Relaxed structures: MgSc3Fe8

One point defect at a time was put into MgSc3Fe8: Fe vacancy (site 2 of 4); Fe vacancy (site 3 of 4). The perfect cell has 36 atoms. Its lattice was held, and the atoms relaxed.

MgSc3Fe8 (R3m), spin-polarized, relaxed in PBEsol:
{"group": "R3m", "cell": {"a": 4.817, "c": 23.609}, "sites": [["Fe", "3a", 0, 0, 0.1854], ["Fe", "3a", 0, 0, 0.6854], ["Fe", "9b", 0.0003, 0.5001, 0.9356], ["Fe", "9b", 0.0006, 0.5003, 0.4351], ["Mg", "3a", 0, 0, 0.3726], ["Sc", "3a", 0, 0, 0.4964], ["Sc", "3a", 0, 0, 0.8732], ["Sc", "3a", 0, 0, 0.9992]]}

A neutral Fe vacancy (site 2 of 4) in MgSc3Fe8 (R3m), 36-atom cell, spin-polarized, relaxed in PBEsol:
35
Lattice="0 8.3437 0 7.2259 4.1719 0 -2.4086 -1.3906 -7.8697" pbc="T T T"
Fe 0 0 -7.424
Fe 2.42 4.153 -7.421
Fe 4.807 8.363 -7.421
Mg 0.008 5.558 -6.951
Mg 4.818 5.572 -6.951
Mg 2.403 1.387 -6.923
Fe -1.231 -0.711 -5.523
Fe -0.006 1.386 -5.456
Fe -1.211 3.488 -5.462
Fe 1.212 3.477 -5.453
Fe 3.654 3.461 -5.508
Fe 2.415 5.551 -5.462
Fe 1.197 7.646 -5.456
Fe 3.617 7.654 -5.453
Fe 4.824 9.777 -5.508
Sc 2.398 1.384 -4.018
Sc 0.011 5.556 -4.025
Sc 4.817 5.575 -4.025
Fe -0.003 2.784 -3.491
Fe 2.41 6.949 -3.491
Sc -0.014 -0.008 -3.001
Sc 2.419 4.166 -2.991
Sc 4.818 8.355 -2.991
Fe 1.205 2.085 -1.531
Fe 3.636 2.099 -1.463
Fe 4.813 4.134 -1.479
Fe -0.001 4.18 -1.522
Fe 1.201 6.255 -1.532
Fe 3.619 6.253 -1.522
Fe 6.017 6.257 -1.532
Fe 2.408 8.345 -1.531
Fe 5.987 10.444 -1.479
Sc 0.006 0.003 -0.04
Sc 2.403 4.175 -0.014
Sc 4.817 8.337 -0.014

A neutral Fe vacancy (site 3 of 4) in MgSc3Fe8 (R3m), 36-atom cell, spin-polarized, relaxed in PBEsol:
35
Lattice="0 8.3437 0 7.2259 4.1719 0 -2.4086 -1.3906 -7.8697" pbc="T T T"
Fe 2.465 4.141 -7.445
Fe 0.014 8.33 -7.424
Fe 4.829 8.343 -7.429
Mg 0.007 5.559 -6.945
Mg 4.827 5.565 -6.943
Mg 2.41 9.726 -6.943
Fe -1.208 -0.691 -5.461
Fe -0.002 1.39 -5.468
Fe -1.209 3.478 -5.466
Fe 1.2 3.484 -5.473
Fe 3.603 3.484 -5.48
Fe 2.406 5.565 -5.463
Fe 1.204 7.649 -5.464
Fe 3.616 7.646 -5.456
Fe 4.811 9.732 -5.46
Sc 2.406 1.398 -4.021
Sc -0.01 5.563 -4.022
Sc 4.814 5.563 -4.025
Fe -0.011 2.783 -3.489
Fe 4.803 2.793 -3.489
Fe 2.37 6.976 -3.467
Sc -0.014 0.008 -3.003
Sc 2.397 4.171 -3.002
Sc 4.815 8.352 -2.994
Fe 1.2 2.079 -1.519
Fe 3.613 2.089 -1.522
Fe -0.003 4.17 -1.522
Fe 4.858 4.186 -1.491
Fe 6.032 6.214 -1.489
Fe 1.195 6.293 -1.549
Fe 2.376 8.333 -1.548
Fe 6.025 10.437 -1.518
Sc 2.415 4.163 -0.025
Sc 0.016 8.335 -0.007
Sc 4.832 8.341 -0.018
